Relaxed structures from a DFT study of Mg on Ru's site at the basal ⟨a⟩ edge dislocation in Ru (P63/mmc)

They can include metastable forms and reference structures, such as a clean host or a free molecule. Learned potentials proposed many of the starting structures, and made any amorphous part.

The defect in the dipole's cell (MgRu743), relaxed in PBEsol with the first 502 atoms held:
744
Lattice="41.8698 0 0 0.0729 25.5336 2.3305 0 0 9.3219" pbc="T T T"
Ru 9.901 5.577 0.554
Ru 4.471 1.298 0.74
Ru 15.733 1.311 0.733
Ru 7.262 1.406 0.698
Ru 10.095 1.443 0.69
Ru 12.938 1.419 0.696
Ru 4.173 5.471 0.749
Ru 16.022 5.474 0.738
Ru 7.103 5.578 0.681
Ru 13.245 5.621 0.669
Ru 35.215 0.752 0.82
Ru 37.989 0.869 0.803
Ru 40.768 1.008 0.784
Ru 1.676 1.15 0.764
Ru 18.534 1.159 0.763
Ru 29.698 4.915 0.788
Ru 32.416 4.92 0.789
Ru 26.981 4.971 0.786
Ru 35.134 4.976 0.785
Ru 24.264 5.072 0.781
Ru 37.849 5.077 0.781
Ru 21.541 5.201 0.775
Ru 40.57 5.202 0.775
Ru 1.43 5.335 0.768
Ru 18.815 5.339 0.767
Ru 8.628 3.496 1.405
Ru 11.547 3.532 1.365
Ru 0.19 3.17 1.537
Ru 20.036 3.173 1.536
Ru 2.963 3.311 1.514
Ru 17.249 3.324 1.504
Ru 5.788 3.47 1.456
Ru 14.428 3.473 1.461
Ru 31.063 7.032 1.546
Ru 25.691 7.139 1.548
Ru 28.376 7.061 1.546
Ru 33.751 7.065 1.547
Ru 36.436 7.144 1.549
Ru 36.339 11.405 1.531
Ru 38.963 11.541 1.546
Ru 38.817 15.85 1.534
Ru 31.051 2.791 1.58
Ru 33.801 2.825 1.576
Ru 25.554 2.906 1.566
Ru 36.548 2.911 1.566
Ru 22.799 3.031 1.552
Ru 39.3 3.033 1.553
Ru 23.013 7.254 1.551
Ru 39.115 7.257 1.551
Ru 20.35 7.39 1.56
Ru 41.782 7.389 1.557
Ru 2.553 7.53 1.575
Ru 17.712 7.539 1.58
Ru 5.15 7.698 1.622
Ru 15.136 7.723 1.636
Ru 41.578 11.687 1.561
Ru 2.316 11.837 1.58
Ru 17.971 11.848 1.583
Ru 4.92 11.984 1.602
Ru 15.368 11.998 1.605
Ru 7.533 12.089 1.621
Ru 10.146 12.115 1.636
Ru 12.755 12.094 1.623
Ru 41.43 16 1.55
Ru 2.19 16.139 1.56
Ru 4.835 16.262 1.568
Ru 7.493 16.35 1.574
Ru 15.468 16.273 1.569
Ru 10.153 16.38 1.577
Ru 12.812 16.356 1.575
Ru 7.663 7.888 1.708
Ru 12.62 7.874 1.74
Ru 10.159 7.818 1.769
Ru 11.422 5.6 2.842
Ru 8.68 5.588 2.918
Ru 8.665 1.425 3.028
Ru 11.523 1.447 3.008
Ru 14.332 1.374 3.049
Ru 5.598 5.536 3.048
Ru 36.601 0.806 3.144
Ru 39.378 0.937 3.123
Ru 0.287 1.079 3.105
Ru 19.927 1.083 3.104
Ru 3.072 1.224 3.084
Ru 17.135 1.235 3.081
Ru 5.876 1.366 3.051
Ru 28.34 4.937 3.118
Ru 31.057 4.91 3.119
Ru 33.775 4.941 3.117
Ru 25.622 5.018 3.114
Ru 36.492 5.023 3.114
Ru 22.904 5.135 3.109
Ru 39.209 5.138 3.109
Ru 0.062 5.268 3.103
Ru 20.179 5.269 3.102
Ru 2.804 5.402 3.094
Ru 17.424 5.408 3.087
Ru 14.637 5.551 3.055
Ru 33.728 9.185 3.083
Ru 36.386 9.271 3.089
Ru 39.031 9.393 3.096
Ru 20.483 9.535 3.108
Ru 41.662 9.532 3.106
Ru 2.405 9.682 3.123
Ru 17.877 9.694 3.126
Ru 38.906 13.695 3.076
Ru 41.514 13.845 3.095
Ru 2.259 13.991 3.11
Ru 4.883 14.128 3.126
Ru 15.413 14.139 3.127
Ru 7.516 14.218 3.138
Ru 12.781 14.225 3.141
Ru 10.149 14.255 3.145
Ru 38.666 18.003 3.083
Ru 41.309 18.143 3.099
Ru 2.106 18.274 3.105
Ru 4.784 18.389 3.108
Ru 15.529 18.399 3.109
Ru 7.47 18.469 3.11
Ru 10.157 18.503 3.111
Ru 12.845 18.476 3.11
Ru 38.25 22.219 3.148
Ru 41.029 22.362 3.119
Ru 1.918 22.499 3.104
Ru 4.67 22.621 3.091
Ru 15.664 22.633 3.09
Ru 7.418 22.709 3.08
Ru 10.166 22.745 3.076
Ru 12.916 22.717 3.08
Ru 33.83 0.711 3.159
Ru 4.992 9.849 3.151
Ru 15.295 9.866 3.158
Ru 7.577 9.971 3.202
Ru 10.145 9.992 3.228
Ru 12.716 9.982 3.209
Ru 10.095 3.496 3.707
Ru 12.965 3.523 3.729
Ru 4.374 3.387 3.818
Ru 15.847 3.402 3.819
Ru 7.219 3.535 3.766
Ru 6.004 24.78 3.836
Ru 14.339 24.794 3.835
Ru 8.776 24.852 3.818
Ru 11.563 24.857 3.816
Ru 29.679 2.797 3.911
Ru 32.426 2.8 3.909
Ru 35.174 2.863 3.902
Ru 24.178 2.965 3.89
Ru 37.924 2.969 3.89
Ru 21.42 3.101 3.875
Ru 40.679 3.101 3.876
Ru 1.574 3.241 3.858
Ru 18.645 3.248 3.851
Ru 29.719 7.038 3.877
Ru 32.407 7.041 3.877
Ru 27.032 7.095 3.877
Ru 35.094 7.098 3.878
Ru 24.351 7.192 3.88
Ru 37.776 7.198 3.88
Ru 21.679 7.32 3.885
Ru 40.451 7.322 3.884
Ru 1.236 7.458 3.894
Ru 19.028 7.463 3.896
Ru 3.858 7.61 3.922
Ru 16.419 7.627 3.931
Ru 37.652 11.47 3.869
Ru 40.271 11.614 3.884
Ru 1.012 11.762 3.901
Ru 3.618 11.914 3.922
Ru 16.671 11.926 3.925
Ru 6.225 12.043 3.942
Ru 14.065 12.057 3.946
Ru 40.121 15.926 3.873
Ru 0.873 16.07 3.886
Ru 3.511 16.205 3.895
Ru 16.792 16.215 3.895
Ru 6.163 16.311 3.901
Ru 14.141 16.321 3.902
Ru 8.823 16.374 3.906
Ru 11.482 16.376 3.906
Ru 39.795 20.197 3.889
Ru 0.649 20.329 3.881
Ru 3.369 20.455 3.876
Ru 16.955 20.466 3.876
Ru 6.086 20.557 3.871
Ru 8.803 20.618 3.868
Ru 11.521 20.618 3.868
Ru 14.239 20.567 3.871
Ru 36.747 24.236 3.919
Ru 39.541 24.381 3.892
Ru 0.451 24.524 3.873
Ru 3.228 24.663 3.855
Ru 17.116 24.674 3.852
Ru 6.408 7.809 3.983
Ru 13.884 7.835 4.021
Ru 8.841 12.116 3.961
Ru 11.449 12.112 3.962
Ru 8.9 7.882 4.086
Ru 11.399 7.853 4.086
Ru 10.269 5.571 5.209
Ru 13.051 5.58 5.301
Ru 40.768 1.008 5.445
Ru 1.677 1.151 5.426
Ru 18.533 1.158 5.423
Ru 4.471 1.296 5.399
Ru 15.732 1.314 5.398
Ru 7.263 1.408 5.362
Ru 10.099 1.441 5.35
Ru 12.938 1.415 5.354
Ru 29.699 4.918 5.45
Ru 32.417 4.917 5.449
Ru 26.981 4.971 5.446
Ru 35.133 4.976 5.447
Ru 24.264 5.072 5.442
Ru 37.85 5.078 5.442
Ru 21.542 5.2 5.436
Ru 40.57 5.203 5.437
Ru 1.424 5.335 5.429
Ru 18.805 5.34 5.428
Ru 4.2 5.466 5.408
Ru 16.055 5.485 5.403
Ru 6.974 5.611 5.356
Ru 35.058 9.222 5.416
Ru 37.711 9.328 5.423
Ru 40.349 9.462 5.431
Ru 1.101 9.605 5.444
Ru 19.177 9.613 5.447
Ru 37.604 13.618 5.395
Ru 40.21 13.77 5.416
Ru 0.951 13.918 5.433
Ru 3.57 14.062 5.449
Ru 39.986 18.074 5.423
Ru 0.77 18.21 5.434
Ru 3.444 18.335 5.437
Ru 6.126 18.435 5.439
Ru 14.188 18.442 5.44
Ru 8.813 18.493 5.441
Ru 11.502 18.498 5.441
Ru 0.54 22.431 5.442
Ru 3.295 22.563 5.428
Ru 17.041 22.574 5.428
Ru 6.044 22.671 5.416
Ru 8.793 22.734 5.408
Ru 11.54 22.739 5.406
Ru 14.29 22.681 5.415
Ru 35.215 0.753 5.481
Ru 37.99 0.869 5.463
Ru 3.703 9.761 5.466
Ru 16.585 9.782 5.469
Ru 6.28 9.925 5.505
Ru 14.003 9.938 5.516
Ru 16.725 14.076 5.45
Ru 6.198 14.183 5.463
Ru 8.833 14.246 5.474
Ru 14.098 14.19 5.466
Ru 11.465 14.251 5.474
Ru 39.644 22.291 5.46
Ru 8.864 9.995 5.552
Ru 11.425 9.997 5.553
Ru 8.654 3.524 6.037
Ru 5.778 3.46 6.131
Ru 11.563 3.492 6.06
Ru 14.411 3.491 6.104
Ru 10.173 24.868 6.145
Ru 31.052 2.791 6.241
Ru 33.8 2.825 6.238
Ru 25.555 2.905 6.227
Ru 36.549 2.911 6.227
Ru 22.8 3.03 6.213
Ru 39.301 3.033 6.214
Ru 0.189 3.17 6.199
Ru 20.034 3.174 6.195
Ru 2.968 3.313 6.171
Ru 17.253 3.323 6.17
Ru 31.063 7.032 6.207
Ru 25.691 7.139 6.209
Ru 28.375 7.061 6.207
Ru 33.75 7.065 6.208
Ru 36.436 7.144 6.209
Ru 23.013 7.254 6.212
Ru 39.115 7.258 6.212
Ru 20.35 7.39 6.219
Ru 41.782 7.389 6.219
Ru 2.556 7.528 6.234
Ru 17.717 7.541 6.242
Ru 36.338 11.404 6.192
Ru 38.963 11.541 6.207
Ru 41.578 11.687 6.222
Ru 2.316 11.837 6.241
Ru 17.971 11.849 6.244
Ru 38.818 15.85 6.194
Ru 41.43 15.999 6.211
Ru 2.19 16.139 6.221
Ru 4.835 16.262 6.229
Ru 7.493 16.349 6.235
Ru 15.468 16.273 6.23
Ru 10.152 16.38 6.238
Ru 12.812 16.356 6.235
Ru 38.414 20.13 6.224
Ru 41.158 20.264 6.215
Ru 2.01 20.394 6.209
Ru 4.727 20.509 6.204
Ru 15.597 20.52 6.204
Ru 7.445 20.594 6.2
Ru 10.162 20.626 6.198
Ru 12.879 20.6 6.2
Ru 38.146 24.308 6.234
Ru 40.931 24.453 6.213
Ru 1.84 24.595 6.194
Ru 18.507 24.604 6.193
Ru 4.617 24.726 6.174
Ru 15.727 24.736 6.174
Ru 7.388 24.823 6.159
Ru 12.949 24.831 6.153
Ru 5.148 7.696 6.282
Ru 15.139 7.734 6.302
Ru 4.92 11.984 6.263
Ru 15.369 11.998 6.266
Ru 7.533 12.088 6.28
Ru 10.145 12.115 6.297
Ru 12.755 12.094 6.286
Ru 10.139 7.82 6.431
Ru 7.669 7.877 6.381
Ru 12.633 7.89 6.387
Ru 8.727 5.606 7.514
Ru 11.46 5.591 7.553
Ru 3.073 1.223 7.745
Ru 17.135 1.237 7.741
Ru 5.872 1.363 7.715
Ru 8.673 1.441 7.674
Ru 11.529 1.432 7.689
Ru 14.325 1.382 7.705
Ru 5.578 5.539 7.727
Ru 14.614 5.551 7.693
Ru 33.728 9.184 7.744
Ru 38.906 13.695 7.737
Ru 38.669 18.001 7.742
Ru 7.418 22.709 7.742
Ru 10.167 22.744 7.737
Ru 12.915 22.716 7.74
Ru 33.826 0.711 7.824
Ru 36.601 0.808 7.803
Ru 39.378 0.937 7.785
Ru 0.286 1.079 7.766
Ru 19.926 1.083 7.765
Ru 28.34 4.937 7.779
Ru 31.057 4.91 7.78
Ru 33.775 4.941 7.779
Ru 25.622 5.018 7.775
Ru 36.492 5.023 7.775
Ru 22.904 5.135 7.77
Ru 39.209 5.138 7.77
Ru 0.06 5.268 7.764
Ru 20.178 5.269 7.763
Ru 2.807 5.401 7.752
Ru 17.427 5.41 7.752
Ru 36.386 9.271 7.75
Ru 39.031 9.393 7.757
Ru 20.483 9.535 7.768
Ru 41.662 9.532 7.768
Ru 2.405 9.682 7.783
Ru 17.878 9.694 7.788
Ru 4.992 9.846 7.812
Ru 15.296 9.871 7.82
Ru 41.515 13.844 7.756
Ru 2.259 13.991 7.771
Ru 4.883 14.127 7.786
Ru 15.413 14.14 7.789
Ru 7.516 14.219 7.8
Ru 12.781 14.225 7.801
Ru 10.149 14.255 7.806
Ru 41.309 18.143 7.761
Ru 2.105 18.275 7.767
Ru 4.785 18.389 7.769
Ru 15.53 18.399 7.77
Ru 7.469 18.47 7.771
Ru 10.158 18.503 7.772
Ru 12.845 18.476 7.771
Ru 38.255 22.221 7.804
Ru 41.028 22.362 7.781
Ru 1.919 22.499 7.765
Ru 4.671 22.622 7.751
Ru 15.664 22.633 7.752
Ru 7.572 9.978 7.861
Ru 10.147 9.992 7.889
Ru 12.711 9.979 7.872
Ru 7.233 3.523 8.403
Ru 10.09 3.501 8.373
Ru 12.978 3.547 8.415
Ru 21.419 3.101 8.536
Ru 40.678 3.101 8.538
Ru 1.576 3.241 8.517
Ru 18.647 3.249 8.515
Ru 4.365 3.387 8.488
Ru 15.836 3.402 8.469
Ru 29.719 7.039 8.538
Ru 32.407 7.04 8.538
Ru 27.032 7.094 8.539
Ru 35.094 7.1 8.539
Ru 24.351 7.193 8.541
Ru 37.776 7.197 8.541
Ru 21.679 7.32 8.545
Ru 40.451 7.322 8.545
Ru 37.652 11.469 8.53
Ru 40.271 11.614 8.545
Ru 40.12 15.926 8.534
Ru 0.873 16.071 8.547
Ru 39.789 20.197 8.549
Ru 0.649 20.33 8.542
Ru 3.37 20.455 8.537
Ru 16.956 20.466 8.537
Ru 6.086 20.557 8.532
Ru 8.803 20.615 8.529
Ru 11.521 20.622 8.529
Ru 14.238 20.566 8.532
Ru 0.45 24.524 8.534
Ru 3.229 24.663 8.515
Ru 17.116 24.675 8.513
Ru 6.003 24.781 8.498
Ru 8.778 24.85 8.479
Ru 14.338 24.793 8.495
Ru 11.565 24.858 8.479
Ru 29.678 2.797 8.571
Ru 32.425 2.8 8.572
Ru 35.175 2.863 8.563
Ru 24.178 2.964 8.551
Ru 37.923 2.969 8.551
Ru 1.237 7.458 8.554
Ru 19.03 7.463 8.559
Ru 3.858 7.607 8.583
Ru 16.42 7.631 8.595
Ru 1.012 11.762 8.562
Ru 3.618 11.912 8.583
Ru 16.671 11.928 8.587
Ru 6.224 12.047 8.604
Ru 8.841 12.112 8.62
Ru 11.449 12.118 8.625
Ru 14.064 12.053 8.607
Ru 3.511 16.204 8.556
Ru 16.792 16.216 8.557
Ru 6.163 16.312 8.562
Ru 14.141 16.32 8.564
Ru 8.823 16.373 8.567
Ru 11.483 16.377 8.567
Ru 36.747 24.234 8.578
Ru 39.541 24.382 8.554
Ru 6.411 7.811 8.66
Ru 13.888 7.837 8.66
Ru 8.905 7.877 8.739
Ru 11.405 7.865 8.753
Ru 35.058 9.221 10.077
Ru 37.71 9.328 10.084
Ru 40.349 9.461 10.092
Ru 1.102 9.605 10.105
Ru 19.177 9.613 10.107
Ru 3.701 9.763 10.126
Ru 16.581 9.779 10.133
Ru 37.604 13.62 10.057
Ru 40.21 13.77 10.077
Ru 0.951 13.918 10.094
Ru 3.57 14.063 10.11
Ru 16.725 14.075 10.112
Ru 6.198 14.181 10.124
Ru 8.833 14.248 10.134
Ru 11.465 14.249 10.136
Ru 14.098 14.192 10.126
Ru 39.985 18.074 10.086
Ru 0.77 18.21 10.094
Ru 3.444 18.335 10.098
Ru 6.126 18.434 10.101
Ru 14.188 18.444 10.101
Ru 8.813 18.495 10.102
Ru 11.502 18.497 10.102
Ru 39.642 22.291 10.123
Ru 0.54 22.431 10.102
Ru 3.295 22.563 10.089
Ru 17.041 22.575 10.089
Ru 6.044 22.671 10.077
Ru 8.793 22.735 10.068
Ru 11.541 22.739 10.069
Ru 14.289 22.68 10.076
Ru 6.283 9.923 10.167
Ru 14.004 9.938 10.177
Ru 8.863 10.001 10.21
Ru 11.424 9.991 10.218
Ru 4.617 24.724 10.837
Ru 15.725 24.739 10.833
Ru 7.392 24.823 10.816
Ru 12.953 24.833 10.817
Ru 10.167 24.869 10.807
Ru 38.411 20.131 10.888
Ru 41.159 20.264 10.876
Ru 2.01 20.394 10.87
Ru 4.728 20.509 10.865
Ru 15.597 20.52 10.865
Ru 7.445 20.593 10.861
Ru 10.162 20.626 10.859
Ru 12.88 20.6 10.861
Ru 38.145 24.309 10.896
Ru 40.932 24.453 10.874
Ru 1.84 24.595 10.855
Ru 18.506 24.604 10.854
Ru 26.884 0.744 0.826
Ru 29.658 0.674 0.836
Ru 32.443 0.679 0.834
Ru 24.101 0.867 0.804
Ru 21.32 1.009 0.785
Ru 31.059 15.549 1.425
Ru 28.438 11.301 1.515
Ru 31.072 11.279 1.511
Ru 33.705 11.314 1.518
Ru 25.805 11.395 1.528
Ru 23.182 11.529 1.546
Ru 28.492 15.515 1.459
Ru 25.924 15.63 1.51
Ru 33.637 15.565 1.462
Ru 36.22 15.691 1.506
Ru 23.337 15.831 1.534
Ru 28.306 2.817 1.576
Ru 20.574 11.689 1.563
Ru 20.735 16.004 1.551
Ru 18.111 16.15 1.562
Ru 31.032 17.702 2.869
Ru 28.461 13.434 3.034
Ru 31.07 13.411 3.018
Ru 33.684 13.448 3.038
Ru 33.542 17.65 2.982
Ru 28.571 17.677 2.96
Ru 36.059 17.836 3.034
Ru 25.494 0.799 3.146
Ru 22.712 0.935 3.126
Ru 28.408 9.177 3.082
Ru 31.068 9.152 3.08
Ru 25.752 9.257 3.088
Ru 23.108 9.385 3.096
Ru 25.846 13.516 3.057
Ru 36.299 13.549 3.055
Ru 23.245 13.687 3.074
Ru 20.643 13.846 3.095
Ru 18.034 14 3.112
Ru 26.042 17.794 3.067
Ru 23.495 17.996 3.08
Ru 20.867 18.146 3.104
Ru 18.208 18.285 3.107
Ru 21.185 22.365 3.125
Ru 18.419 22.508 3.106
Ru 28.269 0.701 3.159
Ru 31.054 0.666 3.167
Ru 32.604 21.999 3.218
Ru 26.795 22.091 3.216
Ru 35.439 22.076 3.199
Ru 23.966 22.214 3.155
Ru 29.687 21.967 3.277
Ru 29.756 11.282 3.844
Ru 32.387 11.287 3.845
Ru 29.788 15.542 3.759
Ru 32.343 15.535 3.771
Ru 27.207 15.589 3.793
Ru 34.932 15.609 3.816
Ru 24.629 15.751 3.849
Ru 26.931 2.858 3.901
Ru 27.121 11.348 3.85
Ru 35.022 11.353 3.854
Ru 24.491 11.454 3.87
Ru 21.878 11.61 3.885
Ru 19.271 11.769 3.904
Ru 37.517 15.772 3.853
Ru 22.038 15.921 3.878
Ru 19.425 16.077 3.888
Ru 25.198 20.07 3.918
Ru 37.054 20.057 3.905
Ru 22.405 20.198 3.898
Ru 19.678 20.338 3.885
Ru 25.481 24.233 3.928
Ru 22.686 24.379 3.896
Ru 19.9 24.529 3.873
Ru 27.962 19.927 4.015
Ru 34.138 19.961 3.989
Ru 28.301 24.1 3.961
Ru 31.133 24.089 3.951
Ru 33.951 24.119 3.952
Ru 31.369 19.917 4.089
Ru 29.793 17.666 5.222
Ru 32.303 17.634 5.261
Ru 27.316 17.69 5.304
Ru 34.801 17.725 5.32
Ru 21.32 1.008 5.446
Ru 27.079 9.214 5.414
Ru 29.738 9.159 5.411
Ru 32.398 9.162 5.412
Ru 24.428 9.32 5.422
Ru 21.793 9.458 5.432
Ru 29.768 13.418 5.35
Ru 32.377 13.423 5.36
Ru 27.151 13.481 5.372
Ru 34.995 13.487 5.377
Ru 24.543 13.602 5.393
Ru 21.944 13.766 5.417
Ru 19.339 13.924 5.435
Ru 24.801 17.901 5.374
Ru 37.361 17.924 5.401
Ru 22.186 18.075 5.427
Ru 19.54 18.218 5.436
Ru 16.869 18.346 5.439
Ru 19.801 22.438 5.445
Ru 26.88 0.747 5.48
Ru 29.665 0.674 5.497
Ru 32.438 0.683 5.497
Ru 24.104 0.866 5.466
Ru 25.38 22.138 5.514
Ru 36.861 22.148 5.486
Ru 22.574 22.286 5.47
Ru 28.245 21.986 5.576
Ru 31.151 22.027 5.567
Ru 34.004 22.016 5.57
Ru 28.501 15.549 6.107
Ru 31.064 15.534 6.096
Ru 33.644 15.553 6.122
Ru 28.306 2.82 6.237
Ru 28.439 11.308 6.174
Ru 31.071 11.28 6.174
Ru 33.705 11.316 6.179
Ru 25.806 11.39 6.189
Ru 23.184 11.532 6.207
Ru 20.574 11.69 6.225
Ru 25.915 15.647 6.157
Ru 36.227 15.688 6.171
Ru 23.338 15.839 6.197
Ru 20.734 16.002 6.213
Ru 18.11 16.15 6.223
Ru 35.671 19.989 6.248
Ru 23.803 20.125 6.24
Ru 21.04 20.269 6.221
Ru 18.317 20.404 6.211
Ru 24.085 24.3 6.243
Ru 21.293 24.454 6.215
Ru 26.573 19.976 6.298
Ru 29.709 24.1 6.28
Ru 32.546 24.091 6.297
Ru 26.894 24.154 6.273
Ru 35.352 24.173 6.26
Ru 29.859 19.942 6.421
Ru 32.546 19.94 6.417
Ru 28.582 17.683 7.51
Ru 31.065 17.704 7.564
Ru 33.543 17.659 7.593
Ru 28.409 9.177 7.743
Ru 31.067 9.157 7.741
Ru 25.752 9.26 7.75
Ru 28.464 13.429 7.692
Ru 31.068 13.428 7.688
Ru 33.686 13.445 7.7
Ru 25.848 13.533 7.713
Ru 36.298 13.553 7.718
Ru 23.248 13.687 7.737
Ru 26.062 17.778 7.651
Ru 36.065 17.843 7.711
Ru 28.275 0.698 7.824
Ru 31.047 0.672 7.832
Ru 25.491 0.804 7.804
Ru 22.712 0.935 7.786
Ru 23.109 9.386 7.758
Ru 20.643 13.846 7.757
Ru 18.033 14.002 7.773
Ru 23.5 17.99 7.753
Ru 20.87 18.148 7.763
Ru 18.208 18.284 7.769
Ru 35.456 22.078 7.835
Ru 23.981 22.209 7.822
Ru 21.185 22.363 7.787
Ru 18.421 22.508 7.767
Ru 26.803 22.047 7.868
Ru 32.577 22.006 7.933
Ru 29.696 22.05 7.906
Ru 32.352 15.534 8.432
Ru 29.767 15.567 8.428
Ru 27.121 11.345 8.511
Ru 29.754 11.296 8.502
Ru 32.387 11.291 8.505
Ru 35.022 11.353 8.517
Ru 24.494 11.468 8.528
Ru 21.878 11.61 8.546
Ru 27.215 15.57 8.466
Ru 34.931 15.618 8.483
Ru 24.638 15.755 8.517
Ru 37.515 15.773 8.513
Ru 22.043 15.92 8.534
Ru 19.678 20.337 8.547
Ru 19.9 24.529 8.535
Ru 26.931 2.857 8.564
Ru 19.272 11.768 8.564
Ru 19.427 16.078 8.551
Ru 34.267 19.932 8.608
Ru 25.174 20.027 8.596
Ru 28.295 20.012 8.649
Ru 37.031 20.067 8.57
Ru 22.423 20.199 8.556
Ru 28.287 24.133 8.608
Ru 31.134 24.075 8.643
Ru 33.956 24.132 8.604
Ru 25.488 24.224 8.583
Ru 22.688 24.378 8.557
Ru 30.987 19.951 8.77
Ru 29.854 17.723 9.875
Ru 32.278 17.655 9.885
Mg 27.33 17.823 9.935
Ru 29.769 13.414 10.017
Ru 32.376 13.422 10.02
Ru 27.152 13.483 10.032
Ru 34.994 13.492 10.039
Ru 34.796 17.75 10.015
Ru 27.079 9.228 10.075
Ru 29.739 9.159 10.07
Ru 32.397 9.162 10.072
Ru 24.428 9.318 10.082
Ru 21.792 9.458 10.092
Ru 24.542 13.598 10.056
Ru 21.944 13.764 10.076
Ru 19.339 13.926 10.096
Ru 24.783 17.893 10.064
Ru 37.357 17.922 10.057
Ru 22.204 18.072 10.084
Ru 19.54 18.218 10.097
Ru 16.868 18.346 10.1
Ru 22.573 22.291 10.129
Ru 19.801 22.437 10.107
Ru 34.037 22.026 10.186
Ru 25.37 22.133 10.161
Ru 28.233 22.056 10.226
Ru 36.854 22.15 10.158
Ru 31.135 21.985 10.288
Ru 35.614 20.014 10.925
Ru 23.788 20.131 10.9
Ru 21.044 20.265 10.88
Ru 18.317 20.404 10.871
Ru 32.551 24.1 10.945
Ru 26.879 24.177 10.928
Ru 35.352 24.176 10.925
Ru 24.084 24.303 10.898
Ru 21.292 24.456 10.876
Ru 32.855 19.896 11.009
Ru 26.663 20.062 10.984
Ru 29.713 24.074 10.968
Ru 29.406 19.913 11.064
